Relaxed point defects in BaNb2O4 (Pbcm)

Each is one defect in a periodic cell, named by the atoms that it adds and removes. Nearby atoms may have rearranged, and its site needn't be the most stable one. Unless it was free, the lattice is the bulk crystal's, which may come from another functional.

Ba in place of one Nb atom (Ba17Nb31O64, charge +1), loosely relaxed in r2SCAN:
112
Lattice="0 0 -11.8137 10.2406 0 -5.9068 0 -13.2476 0" pbc="T T T"
Nb 9.385 -9.971 -16.257
O 7.749 -11.248 -16.238
O 7.713 -8.672 -16.237
Ba 9.173 -6.573 -16.217
O 5.237 -11.252 -14.822
Nb 6.919 -9.946 -14.777
Nb 8.464 -3.314 -14.759
O 10.179 -1.989 -14.789
O 5.063 -4.632 -14.729
O 10.182 -4.627 -14.731
Nb 4.37 -9.888 -13.509
O 7.688 -11.216 -13.264
Nb 9.422 -9.916 -13.296
O 7.739 -8.632 -13.275
Ba 6.147 -6.65 -13.27
O 7.631 -4.592 -13.281
Nb 5.913 -3.284 -13.286
O 7.58 -1.998 -13.284
Ba 4.111 -0.083 -13.323
Ba 9.174 -0.057 -13.274
O 5.018 -11.197 -11.845
Ba 1.987 -9.949 -11.834
Nb 6.826 -9.936 -11.821
O 5.017 -8.675 -11.806
O 5.064 -4.623 -11.839
O 10.182 -4.631 -11.839
Nb 3.34 -3.31 -11.807
Nb 8.464 -3.309 -11.807
O 5.062 -1.996 -11.777
O 10.182 -1.986 -11.776
Ba 6.145 -13.218 -10.358
O 7.738 -11.241 -10.368
O 7.687 -8.656 -10.376
Ba 1.039 -13.21 -10.329
Nb 9.418 -9.954 -10.347
Ba 9.175 -6.564 -10.35
Ba 4.109 -6.542 -10.306
O 2.464 -4.628 -10.33
O 7.58 -4.621 -10.33
Nb 0.79 -3.338 -10.332
Nb 5.913 -3.335 -10.331
O 2.509 -2.037 -10.331
O 7.631 -2.026 -10.331
Nb 4.363 -9.981 -10.138
O 2.828 -11.412 -9.941
O 2.742 -8.602 -9.928
Nb 6.918 -9.928 -8.863
O 0.071 -8.662 -8.889
Nb 3.342 -3.309 -8.854
Nb 8.464 -3.304 -8.855
O 5.062 -1.989 -8.889
O 10.184 -1.993 -8.887
O 0.045 -11.256 -8.821
O 5.257 -11.25 -8.758
O 5.233 -8.616 -8.821
O 5.067 -4.624 -8.818
O 10.179 -4.632 -8.828
Nb 1.807 -9.978 -8.708
O 7.711 -11.204 -7.403
Nb 9.389 -9.903 -7.382
O 7.747 -8.626 -7.399
Ba 1.08 -6.665 -7.413
O 2.514 -4.583 -7.377
O 7.637 -4.574 -7.379
Nb 0.788 -3.282 -7.377
Nb 5.91 -3.277 -7.376
O 2.456 -1.999 -7.378
O 7.579 -1.993 -7.373
Ba 4.035 -0.057 -7.43
Ba 9.172 -0.052 -7.413
O 2.624 -11.219 -7.273
Nb 4.363 -9.91 -7.328
O 2.658 -8.65 -7.298
Ba 6.189 -6.63 -7.338
O 0.019 -11.254 -5.927
O 5.207 -11.285 -5.948
O 10.094 -11.301 -5.929
Nb 1.745 -9.933 -5.915
Nb 6.894 -9.937 -5.915
O 0.017 -8.615 -5.897
O 5.206 -8.589 -5.881
O 10.096 -8.578 -5.888
O 5.054 -4.63 -5.926
O 10.179 -4.629 -5.927
Nb 3.341 -3.31 -5.901
Nb 8.465 -3.31 -5.9
O 5.053 -1.989 -5.878
O 10.178 -1.99 -5.877
O 2.629 -8.654 -4.554
Ba 6.19 -13.24 -4.478
O 2.657 -11.213 -4.533
Nb 4.365 -9.962 -4.506
Ba 1.087 -13.202 -4.401
Ba 4.034 -6.565 -4.383
O 2.456 -4.62 -4.424
O 7.58 -4.627 -4.427
Nb 0.789 -3.336 -4.425
Nb 5.911 -3.343 -4.427
O 2.515 -2.036 -4.422
O 7.637 -2.045 -4.421
Nb 1.801 -9.892 -3.122
O 5.264 -8.625 -3.069
O 0.045 -8.617 -3.001
O 5.069 -1.997 -2.987
O 0.071 -11.206 -2.937
Nb 3.342 -3.311 -2.946
O 2.755 -11.282 -1.922
O 2.84 -8.452 -1.886
Ba 1.042 -6.664 -1.478
O 2.51 -4.584 -1.47
Nb 0.791 -3.282 -1.47
O 2.465 -1.993 -1.471

Ba in place of one Nb atom (Ba17Nb31O64, charge -1, atomic moments summing to 1.7 μB), loosely relaxed in r2SCAN:
112
Lattice="0 0 -11.8137 10.2406 0 -5.9068 0 -13.2476 0" pbc="T T T"
Nb 9.349 -9.976 -16.255
O 7.721 -11.259 -16.228
O 7.68 -8.666 -16.229
Ba 9.155 -6.59 -16.207
O 5.225 -11.275 -14.794
Nb 6.898 -9.953 -14.773
Nb 8.467 -3.315 -14.766
O 10.186 -1.992 -14.795
O 5.066 -4.634 -14.732
O 10.185 -4.633 -14.736
Nb 4.383 -9.901 -13.421
O 7.716 -11.228 -13.278
Nb 9.437 -9.927 -13.293
O 7.77 -8.629 -13.285
Ba 6.155 -6.681 -13.279
O 7.635 -4.599 -13.29
Nb 5.916 -3.288 -13.29
O 7.586 -1.999 -13.288
Ba 4.107 -0.055 -13.295
Ba 9.192 -0.051 -13.278
O 5.136 -11.241 -11.84
Ba 1.832 -9.951 -11.807
Nb 6.872 -9.946 -11.819
O 5.139 -8.653 -11.784
O 5.069 -4.63 -11.848
O 10.186 -4.643 -11.846
Nb 3.344 -3.322 -11.814
Nb 8.468 -3.318 -11.813
O 5.068 -2.004 -11.777
O 10.187 -1.993 -11.78
Ba 1.045 -13.198 -10.355
O 7.758 -11.262 -10.352
Nb 9.428 -9.967 -10.352
O 7.703 -8.663 -10.36
Ba 9.185 -6.594 -10.355
Ba 6.156 -13.206 -10.34
Ba 4.115 -6.58 -10.334
O 2.467 -4.639 -10.337
O 7.584 -4.636 -10.338
Nb 0.793 -3.345 -10.34
Nb 5.916 -3.346 -10.336
O 2.513 -2.045 -10.337
O 7.636 -2.038 -10.334
Nb 4.375 -9.99 -10.211
O 2.844 -11.453 -9.984
O 2.749 -8.58 -9.954
Nb 6.905 -9.938 -8.85
O 0.073 -8.67 -8.9
Nb 3.344 -3.322 -8.862
Nb 8.467 -3.322 -8.859
O 5.064 -2.003 -8.891
O 10.186 -2.01 -8.89
O 0.049 -11.265 -8.832
O 5.249 -11.269 -8.772
O 5.225 -8.615 -8.836
O 5.066 -4.639 -8.828
O 10.184 -4.649 -8.834
Nb 1.835 -9.986 -8.74
O 7.68 -11.233 -7.397
Nb 9.383 -9.917 -7.412
O 7.73 -8.619 -7.399
Ba 1.087 -6.692 -7.424
O 2.516 -4.596 -7.382
O 7.635 -4.594 -7.381
Nb 0.793 -3.29 -7.383
Nb 5.91 -3.292 -7.381
O 2.463 -2.008 -7.384
O 7.58 -2.009 -7.382
Ba 4.038 -0.041 -7.44
Ba 9.16 -0.039 -7.435
O 2.618 -11.233 -7.278
Nb 4.355 -9.92 -7.337
O 2.665 -8.647 -7.3
Ba 6.167 -6.665 -7.346
O 10.014 -11.366 -5.908
O 0.039 -11.275 -5.934
O 5.187 -11.292 -5.938
Nb 1.766 -9.942 -5.891
Nb 6.873 -9.943 -5.913
O 0.036 -8.617 -5.902
O 5.187 -8.594 -5.873
O 10.006 -8.527 -5.888
O 5.054 -4.64 -5.923
O 10.178 -4.642 -5.927
Nb 3.343 -3.319 -5.906
Nb 8.466 -3.319 -5.907
O 5.053 -1.996 -5.887
O 10.179 -2.001 -5.889
Ba 6.166 -13.223 -4.475
O 2.665 -11.243 -4.5
Nb 4.35 -9.967 -4.473
O 2.617 -8.644 -4.518
Ba 1.093 -13.187 -4.385
Ba 4.036 -6.597 -4.361
O 2.461 -4.63 -4.429
O 7.577 -4.627 -4.43
Nb 0.793 -3.347 -4.431
Nb 5.91 -3.343 -4.431
O 2.515 -2.044 -4.427
O 7.636 -2.043 -4.429
Nb 1.778 -9.908 -3.061
O 0.02 -8.611 -3.024
O 5.253 -8.617 -3.042
O 5.065 -1.996 -2.984
O 0.049 -11.238 -2.949
Nb 3.343 -3.318 -2.948
O 2.743 -11.293 -1.832
O 2.842 -8.46 -1.796
Ba 1.038 -6.721 -1.471
O 2.511 -4.601 -1.475
Nb 0.792 -3.299 -1.476
O 2.466 -2.002 -1.474

Ba in place of one Nb atom (Ba17Nb31O64, charge -3), loosely relaxed in r2SCAN:
112
Lattice="0 0 -11.8137 10.2406 0 -5.9068 0 -13.2476 0" pbc="T T T"
O 7.712 -11.274 -16.225
Nb 9.368 -9.979 -16.22
O 7.664 -8.656 -16.229
Ba 9.148 -6.623 -16.196
O 5.222 -11.287 -14.791
Nb 6.893 -9.955 -14.777
Nb 8.465 -3.31 -14.766
O 10.184 -1.989 -14.791
O 5.064 -4.627 -14.734
O 10.184 -4.626 -14.738
Nb 4.395 -9.905 -13.373
O 7.722 -11.232 -13.281
Nb 9.44 -9.927 -13.286
O 7.779 -8.622 -13.289
Ba 6.156 -6.708 -13.288
O 7.633 -4.597 -13.291
Nb 5.915 -3.286 -13.29
O 7.588 -1.996 -13.285
Ba 4.118 -0.022 -13.274
Ba 9.195 -0.03 -13.268
O 5.199 -11.262 -11.854
O 5.068 -4.628 -11.851
Ba 1.799 -9.967 -11.816
Nb 6.891 -9.947 -11.814
O 5.197 -8.636 -11.777
O 10.187 -4.642 -11.847
Nb 3.343 -3.318 -11.813
Nb 8.468 -3.317 -11.813
O 5.07 -2.007 -11.774
O 10.188 -1.99 -11.778
Ba 1.035 -13.144 -10.351
Ba 4.107 -6.624 -10.352
Ba 9.198 -6.61 -10.354
Ba 6.159 -13.179 -10.333
O 7.78 -11.27 -10.337
Nb 4.394 -9.993 -10.259
Nb 9.441 -9.965 -10.341
O 7.72 -8.659 -10.348
O 2.466 -4.636 -10.337
O 7.587 -4.638 -10.339
Nb 0.792 -3.337 -10.34
Nb 5.916 -3.348 -10.337
O 2.51 -2.04 -10.336
O 7.635 -2.039 -10.332
O 2.858 -11.472 -10.026
O 2.728 -8.581 -9.994
Nb 6.892 -9.937 -8.852
O 0.053 -8.652 -8.877
Nb 3.343 -3.322 -8.864
Nb 8.467 -3.324 -8.858
O 5.064 -2.008 -8.893
O 10.186 -2.011 -8.888
O 0.021 -11.289 -8.787
O 5.254 -11.286 -8.772
Nb 1.795 -9.985 -8.765
O 5.219 -8.6 -8.843
O 5.062 -4.643 -8.833
O 10.185 -4.648 -8.834
Ba 4.029 -0.018 -7.459
O 7.66 -11.237 -7.399
Nb 4.347 -9.922 -7.353
Nb 9.366 -9.917 -7.407
O 7.716 -8.615 -7.399
Ba 1.097 -6.722 -7.444
O 2.512 -4.595 -7.382
O 7.632 -4.598 -7.38
Nb 0.792 -3.289 -7.383
Nb 5.907 -3.296 -7.384
O 2.463 -2.009 -7.385
O 7.579 -2.013 -7.384
Ba 9.147 -0.018 -7.44
O 2.616 -11.249 -7.29
O 2.678 -8.631 -7.314
Ba 6.151 -6.684 -7.346
O 9.974 -11.41 -5.908
O 0.049 -11.281 -5.92
O 5.178 -11.295 -5.943
Nb 1.78 -9.942 -5.91
Nb 6.869 -9.945 -5.908
O 0.048 -8.61 -5.894
O 5.181 -8.595 -5.876
O 9.99 -8.497 -5.897
O 5.052 -4.637 -5.921
O 10.176 -4.636 -5.921
Nb 3.343 -3.317 -5.908
Nb 8.465 -3.317 -5.907
O 5.051 -1.994 -5.893
O 10.176 -1.998 -5.892
Ba 6.151 -13.201 -4.476
O 2.678 -11.252 -4.513
Nb 4.349 -9.967 -4.466
O 2.62 -8.637 -4.528
Ba 1.109 -13.162 -4.367
Ba 4.039 -6.616 -4.361
O 2.465 -4.626 -4.428
O 7.579 -4.62 -4.428
Nb 0.794 -3.345 -4.43
Nb 5.909 -3.336 -4.431
O 2.513 -2.041 -4.429
O 7.633 -2.036 -4.43
Nb 1.797 -9.91 -3.058
O 0.022 -8.604 -3.022
O 5.254 -8.607 -3.042
O 5.064 -1.992 -2.98
O 0.054 -11.236 -2.94
Nb 3.343 -3.312 -2.948
O 2.736 -11.325 -1.841
O 2.853 -8.439 -1.775
Ba 1.042 -6.751 -1.451
O 2.51 -4.597 -1.475
Nb 0.792 -3.299 -1.475
O 2.467 -1.999 -1.475

Ba in place of one Nb atom (Ba17Nb31O64, charge -2, atomic moments summing to 0.9 μB), loosely relaxed in r2SCAN:
112
Lattice="0 0 -11.8137 10.2406 0 -5.9068 0 -13.2476 0" pbc="T T T"
O 7.732 -11.272 -16.231
Nb 9.39 -9.978 -16.221
O 7.683 -8.661 -16.231
Ba 9.165 -6.617 -16.203
O 5.227 -11.283 -14.801
Nb 6.905 -9.957 -14.782
Nb 8.468 -3.316 -14.766
O 10.184 -1.992 -14.791
O 5.067 -4.635 -14.734
O 10.187 -4.63 -14.738
Nb 4.374 -9.903 -13.432
O 7.7 -11.232 -13.27
Nb 9.423 -9.927 -13.278
O 7.755 -8.629 -13.279
Ba 6.149 -6.693 -13.284
O 7.634 -4.601 -13.289
Nb 5.916 -3.29 -13.291
O 7.586 -2.001 -13.288
Ba 4.112 -0.046 -13.29
Ba 9.19 -0.04 -13.27
O 5.128 -11.24 -11.842
Ba 1.858 -9.955 -11.819
Nb 6.861 -9.945 -11.814
O 5.128 -8.652 -11.785
O 5.069 -4.63 -11.848
O 10.187 -4.643 -11.846
Nb 3.344 -3.319 -11.814
Nb 8.469 -3.318 -11.813
O 5.07 -2.006 -11.777
O 10.188 -1.993 -11.78
O 7.699 -8.658 -10.356
Ba 9.193 -6.601 -10.353
Ba 1.037 -13.154 -10.341
Ba 6.149 -13.195 -10.341
O 7.754 -11.262 -10.347
Nb 9.425 -9.965 -10.346
Ba 4.107 -6.596 -10.334
O 2.467 -4.635 -10.336
O 7.586 -4.637 -10.337
Nb 0.794 -3.338 -10.339
Nb 5.917 -3.346 -10.336
O 2.511 -2.039 -10.337
O 7.635 -2.036 -10.335
Nb 4.366 -9.988 -10.203
O 2.852 -11.462 -9.992
O 2.733 -8.571 -9.959
O 0.044 -8.651 -8.864
Nb 3.345 -3.318 -8.863
Nb 8.468 -3.321 -8.859
O 5.066 -2.002 -8.892
O 10.189 -2.009 -8.889
O 0.016 -11.283 -8.785
O 5.252 -11.272 -8.768
Nb 1.777 -9.982 -8.753
Nb 6.904 -9.936 -8.846
O 5.224 -8.61 -8.833
O 5.066 -4.638 -8.829
O 10.184 -4.647 -8.834
O 7.679 -11.234 -7.396
Nb 9.386 -9.917 -7.403
O 7.733 -8.617 -7.395
Ba 1.094 -6.711 -7.431
O 2.515 -4.594 -7.384
O 7.636 -4.594 -7.382
Nb 0.793 -3.29 -7.383
Nb 5.911 -3.292 -7.382
O 2.463 -2.007 -7.383
O 7.583 -2.008 -7.381
Ba 4.03 -0.028 -7.447
Ba 9.167 -0.025 -7.427
O 2.611 -11.245 -7.287
Nb 4.348 -9.921 -7.341
O 2.67 -8.638 -7.306
Ba 6.166 -6.674 -7.343
O 10.03 -11.376 -5.918
O 0.035 -11.279 -5.92
O 5.189 -11.296 -5.945
Nb 1.768 -9.944 -5.909
Nb 6.882 -9.945 -5.908
O 0.035 -8.613 -5.891
O 5.19 -8.595 -5.877
O 10.035 -8.522 -5.891
O 5.055 -4.64 -5.924
O 10.18 -4.637 -5.924
Nb 3.345 -3.319 -5.907
Nb 8.468 -3.318 -5.907
O 5.055 -1.996 -5.889
O 10.18 -1.999 -5.889
Ba 6.168 -13.213 -4.479
O 2.671 -11.249 -4.517
Nb 4.352 -9.969 -4.479
O 2.615 -8.643 -4.532
Ba 1.1 -13.176 -4.381
Ba 4.036 -6.611 -4.367
O 2.464 -4.63 -4.429
O 7.582 -4.628 -4.43
Nb 0.794 -3.347 -4.431
Nb 5.912 -3.343 -4.432
O 2.516 -2.044 -4.428
O 7.636 -2.043 -4.428
Nb 1.783 -9.91 -3.071
O 5.258 -8.616 -3.05
O 0.021 -8.61 -3.022
O 5.067 -1.998 -2.984
O 0.049 -11.237 -2.946
Nb 3.345 -3.318 -2.949
O 2.743 -11.322 -1.87
O 2.854 -8.435 -1.823
Ba 1.039 -6.734 -1.465
O 2.511 -4.599 -1.474
Nb 0.794 -3.298 -1.475
O 2.468 -2.002 -1.477

Ba in place of one O atom (Ba17Nb32O63, charge +2), loosely relaxed in r2SCAN:
112
Lattice="0 0 -11.8137 10.2406 0 -5.9068 0 -13.2476 0" pbc="T T T"
O 7.82 -11.151 -16.273
Nb 9.472 -9.907 -16.261
O 7.753 -8.59 -16.256
Ba 9.258 -6.551 -16.265
O 5.234 -11.225 -14.791
Nb 6.922 -9.887 -14.796
O 5.176 -8.603 -14.794
Nb 8.471 -3.334 -14.751
O 10.127 -2.018 -14.768
O 5.049 -4.645 -14.705
O 10.205 -4.618 -14.73
Ba 4.343 -0.032 -13.526
O 7.741 -11.223 -13.394
O 2.616 -11.276 -13.288
Nb 4.333 -9.919 -13.309
Nb 9.463 -9.923 -13.33
O 2.658 -8.643 -13.323
O 7.794 -8.626 -13.285
Ba 6.187 -6.667 -13.282
O 7.64 -4.585 -13.255
O 2.51 -4.522 -13.253
Nb 5.918 -3.281 -13.279
O 7.603 -1.999 -13.32
Ba 8.414 -13.22 -12.062
O 5.159 -11.285 -11.866
Nb 6.888 -9.963 -11.84
Nb 1.77 -9.92 -11.829
O 0.079 -8.58 -11.825
O 5.176 -8.633 -11.804
O 5.05 -4.58 -11.816
O 10.177 -4.605 -11.806
Nb 8.466 -3.29 -11.803
Nb 3.344 -3.238 -11.789
O 5.072 -1.929 -11.791
O 10.195 -1.93 -11.805
Ba 1.61 -0.004 -11.608
Nb 9.445 -10.021 -10.36
O 7.735 -8.706 -10.377
O 2.607 -8.631 -10.377
O 2.594 -11.251 -10.307
O 7.709 -11.336 -10.331
Nb 4.314 -9.951 -10.348
Ba 9.139 -6.589 -10.323
Ba 4.04 -6.541 -10.347
O 7.575 -4.579 -10.326
O 2.462 -4.548 -10.324
Nb 0.781 -3.281 -10.322
Nb 5.902 -3.294 -10.319
O 7.597 -1.943 -10.335
Ba 5.751 -13.187 -10.162
O 2.497 -1.93 -10.249
Nb 1.777 -9.873 -8.883
Nb 6.881 -9.921 -8.881
O 0.069 -8.57 -8.884
O 5.174 -8.593 -8.915
Nb 8.453 -3.276 -8.855
O 10.165 -1.948 -8.881
O 5.143 -11.208 -8.788
O 5.043 -4.602 -8.834
O 10.173 -4.588 -8.833
Nb 3.333 -3.271 -8.829
O 5.041 -1.979 -8.808
Ba 0.937 -13.122 -8.195
Ba 8.972 -0.018 -7.463
O 2.641 -11.221 -7.437
O 7.698 -11.156 -7.383
Nb 4.334 -9.869 -7.383
Nb 9.446 -9.885 -7.409
O 2.651 -8.603 -7.374
O 7.789 -8.584 -7.444
Ba 6.166 -6.653 -7.39
O 2.509 -4.563 -7.369
O 7.645 -4.587 -7.4
Nb 0.786 -3.278 -7.362
Nb 5.904 -3.307 -7.359
O 7.544 -2.009 -7.353
Ba 1.041 -6.657 -7.33
O 2.472 -1.934 -7.332
Ba 4.255 -0.031 -7.099
O 0.091 -11.376 -6.018
O 5.239 -11.21 -5.913
Nb 1.78 -9.968 -5.929
Nb 6.912 -9.858 -5.922
O 0.055 -8.67 -5.887
O 5.172 -8.576 -5.881
O 5.05 -4.658 -5.92
O 10.219 -4.59 -5.94
Nb 3.352 -3.317 -5.878
Nb 8.47 -3.331 -5.907
O 10.125 -1.951 -5.888
O 5.103 -2.03 -5.816
O 2.705 -11.265 -4.452
Ba 6.481 -13.194 -4.377
Nb 4.345 -9.942 -4.441
O 2.594 -8.69 -4.444
Ba 4.036 -6.584 -4.418
O 7.602 -4.659 -4.419
O 2.445 -4.611 -4.397
Nb 5.924 -3.391 -4.415
Nb 0.791 -3.304 -4.418
O 7.641 -2.109 -4.424
O 2.546 -2.033 -4.419
Ba 1.186 -13.209 -4.27
Nb 1.78 -9.965 -2.97
O 0.07 -8.644 -3.025
O 5.112 -2.025 -3.017
O 0.051 -11.284 -2.914
Nb 3.355 -3.298 -2.938
Ba 1.089 -6.641 -1.535
Nb 0.788 -3.234 -1.474
O 2.493 -1.892 -1.487
O 0.031 -11.21 -0.033

Ba in place of one O atom (Ba17Nb32O63, charge -2, atomic moments summing to 1 μB), loosely relaxed in r2SCAN:
112
Lattice="0 0 -11.8137 10.2406 0 -5.9068 0 -13.2476 0" pbc="T T T"
O 7.781 -11.127 -16.282
Nb 9.473 -9.916 -16.264
O 7.74 -8.572 -16.258
Ba 9.251 -6.573 -16.255
O 5.216 -11.163 -14.782
Nb 6.921 -9.86 -14.796
Nb 8.484 -3.359 -14.753
O 10.166 -2.071 -14.761
O 5.067 -4.682 -14.71
O 10.204 -4.664 -14.725
Ba 4.162 -0.005 -13.588
O 7.731 -11.178 -13.376
O 2.614 -11.167 -13.28
Nb 4.33 -9.856 -13.308
Nb 9.467 -9.908 -13.319
O 2.669 -8.562 -13.326
O 7.805 -8.587 -13.301
Ba 6.191 -6.668 -13.292
O 2.523 -4.599 -13.265
O 7.658 -4.622 -13.262
Nb 5.932 -3.317 -13.283
O 7.625 -2.043 -13.314
Ba 8.396 -13.211 -12.07
O 5.144 -11.201 -11.875
Nb 6.884 -9.919 -11.844
Nb 1.765 -9.849 -11.828
O 5.181 -8.569 -11.804
O 0.061 -8.542 -11.817
O 5.075 -4.638 -11.828
O 10.184 -4.649 -11.811
Nb 3.352 -3.319 -11.798
Nb 8.474 -3.324 -11.803
O 5.059 -2.009 -11.814
O 10.194 -1.988 -11.798
Ba 1.596 -13.223 -11.431
Nb 9.435 -9.973 -10.361
Nb 4.311 -9.889 -10.351
O 7.72 -8.656 -10.379
O 2.59 -8.558 -10.372
O 7.695 -11.287 -10.341
O 2.611 -11.145 -10.327
Ba 9.155 -6.587 -10.334
Ba 4.08 -6.549 -10.346
O 2.455 -4.635 -10.325
O 7.573 -4.624 -10.326
Nb 0.79 -3.341 -10.324
Nb 5.911 -3.332 -10.327
O 2.507 -2.057 -10.281
O 7.593 -1.98 -10.338
Ba 5.563 -13.196 -10.228
Nb 6.883 -9.892 -8.883
Nb 1.778 -9.839 -8.875
O 0.055 -8.558 -8.89
O 5.183 -8.546 -8.911
Nb 8.461 -3.311 -8.862
O 10.171 -2.003 -8.882
O 5.147 -11.152 -8.807
O 5.07 -4.651 -8.826
O 10.176 -4.635 -8.837
Nb 3.346 -3.341 -8.834
O 5.045 -2.045 -8.815
Ba 1.001 -13.104 -8.123
Ba 9.021 -0.006 -7.465
O 2.643 -11.142 -7.423
O 7.713 -11.123 -7.392
Nb 4.337 -9.829 -7.384
Nb 9.447 -9.849 -7.418
O 2.67 -8.544 -7.371
O 7.796 -8.548 -7.441
Ba 6.168 -6.656 -7.383
O 2.526 -4.628 -7.361
O 7.66 -4.625 -7.398
Nb 0.8 -3.321 -7.364
Nb 5.925 -3.332 -7.363
O 7.587 -2.054 -7.358
O 2.504 -2.034 -7.356
Ba 1.024 -6.671 -7.349
Ba 4.225 -0.009 -7.07
O 0.081 -11.293 -5.974
O 5.224 -11.159 -5.909
Nb 1.77 -9.905 -5.923
Nb 6.908 -9.836 -5.927
O 0.041 -8.611 -5.886
O 5.177 -8.537 -5.877
O 5.072 -4.688 -5.923
O 10.213 -4.645 -5.941
Nb 3.36 -3.359 -5.883
Nb 8.48 -3.362 -5.907
O 10.152 -2.016 -5.897
O 5.103 -2.072 -5.827
O 2.675 -11.187 -4.444
Nb 4.335 -9.897 -4.439
O 2.584 -8.618 -4.448
Ba 4.056 -6.576 -4.421
O 2.443 -4.658 -4.402
O 7.6 -4.692 -4.418
Nb 5.931 -3.412 -4.415
Nb 0.795 -3.343 -4.422
O 2.542 -2.086 -4.414
O 7.644 -2.134 -4.427
Ba 1.231 -13.205 -4.268
Ba 6.451 -13.203 -4.319
Nb 1.774 -9.896 -2.97
O 0.054 -8.585 -3.03
O 5.183 -8.553 -2.992
O 5.103 -2.074 -2.991
O 0.051 -11.217 -2.941
Nb 3.36 -3.347 -2.936
Ba 1.052 -6.649 -1.524
Nb 0.797 -3.288 -1.477
O 2.497 -2.001 -1.461
O 0.049 -11.167 -0.075

Ba in place of one O atom (Ba17Nb32O63, charge +1, atomic moments summing to 0.5 μB), loosely relaxed in r2SCAN:
112
Lattice="0 0 -11.8137 10.2406 0 -5.9068 0 -13.2476 0" pbc="T T T"
O 7.815 -11.152 -16.277
Nb 9.48 -9.917 -16.257
O 7.753 -8.594 -16.253
Ba 9.25 -6.557 -16.273
O 5.229 -11.227 -14.791
Nb 6.924 -9.891 -14.797
O 5.181 -8.601 -14.792
Nb 8.47 -3.338 -14.752
O 10.136 -2.039 -14.759
O 5.053 -4.646 -14.705
O 10.197 -4.634 -14.734
Ba 4.32 -0.029 -13.51
O 7.745 -11.218 -13.388
O 2.617 -11.258 -13.286
Nb 4.333 -9.916 -13.306
Nb 9.467 -9.915 -13.327
O 2.666 -8.628 -13.322
O 7.791 -8.623 -13.29
Ba 6.185 -6.668 -13.284
O 7.636 -4.59 -13.259
O 2.513 -4.535 -13.257
Nb 5.918 -3.279 -13.28
O 7.606 -2.002 -13.318
Ba 8.449 -13.218 -12.076
O 5.157 -11.283 -11.857
Nb 6.888 -9.959 -11.839
Nb 1.77 -9.906 -11.83
O 0.075 -8.574 -11.823
O 5.179 -8.626 -11.806
O 5.054 -4.585 -11.821
O 10.173 -4.622 -11.807
Nb 3.344 -3.251 -11.793
Nb 8.464 -3.3 -11.803
O 10.19 -1.961 -11.805
O 5.067 -1.931 -11.787
Ba 1.587 -13.241 -11.552
Nb 9.443 -10.003 -10.359
O 7.728 -8.695 -10.379
O 2.606 -8.611 -10.381
Ba 4.056 -6.543 -10.353
O 7.716 -11.328 -10.332
O 2.598 -11.224 -10.306
Nb 4.314 -9.939 -10.348
Ba 9.142 -6.588 -10.32
O 2.458 -4.572 -10.334
O 7.569 -4.59 -10.327
Nb 0.781 -3.294 -10.323
Nb 5.902 -3.297 -10.32
O 2.499 -1.961 -10.254
O 7.602 -1.947 -10.336
Ba 5.767 -13.189 -10.119
Nb 1.774 -9.854 -8.884
Nb 6.881 -9.916 -8.881
O 0.061 -8.56 -8.889
O 5.178 -8.58 -8.917
Nb 8.455 -3.286 -8.859
O 10.163 -1.965 -8.888
O 5.136 -11.193 -8.786
O 5.052 -4.616 -8.835
O 10.174 -4.601 -8.833
Nb 3.333 -3.302 -8.833
O 5.029 -1.994 -8.804
Ba 0.977 -13.113 -8.168
Ba 8.989 -0.014 -7.475
O 2.638 -11.171 -7.439
O 7.703 -11.149 -7.386
Nb 4.335 -9.85 -7.383
Nb 9.446 -9.874 -7.415
O 2.655 -8.577 -7.375
O 7.79 -8.575 -7.443
Ba 6.163 -6.654 -7.389
O 2.51 -4.595 -7.37
O 7.645 -4.595 -7.401
Nb 0.786 -3.301 -7.365
Nb 5.907 -3.31 -7.361
O 2.48 -1.995 -7.355
O 7.554 -2.019 -7.358
Ba 1.024 -6.661 -7.335
Ba 4.159 -0.02 -7.049
O 0.087 -11.334 -6.004
O 5.234 -11.198 -5.916
Nb 1.777 -9.943 -5.926
Nb 6.913 -9.855 -5.923
O 0.048 -8.648 -5.885
O 5.178 -8.566 -5.876
O 5.058 -4.666 -5.921
O 10.215 -4.601 -5.944
Nb 3.351 -3.336 -5.887
Nb 8.47 -3.337 -5.91
O 10.128 -1.964 -5.893
O 5.097 -2.038 -5.823
O 2.703 -11.244 -4.454
Ba 6.476 -13.194 -4.394
Nb 4.346 -9.933 -4.441
O 2.596 -8.67 -4.441
Ba 4.049 -6.583 -4.414
O 7.598 -4.663 -4.42
O 2.448 -4.625 -4.397
Nb 5.923 -3.39 -4.416
Nb 0.792 -3.318 -4.422
O 2.547 -2.051 -4.425
O 7.641 -2.11 -4.427
Ba 1.207 -13.208 -4.294
Nb 1.782 -9.95 -2.971
O 0.07 -8.626 -3.024
O 5.106 -2.021 -3.016
O 0.051 -11.261 -2.927
Nb 3.355 -3.304 -2.937
Ba 1.086 -6.643 -1.529
Nb 0.789 -3.244 -1.477
O 2.492 -1.91 -1.48
O 0.036 -11.198 -0.052
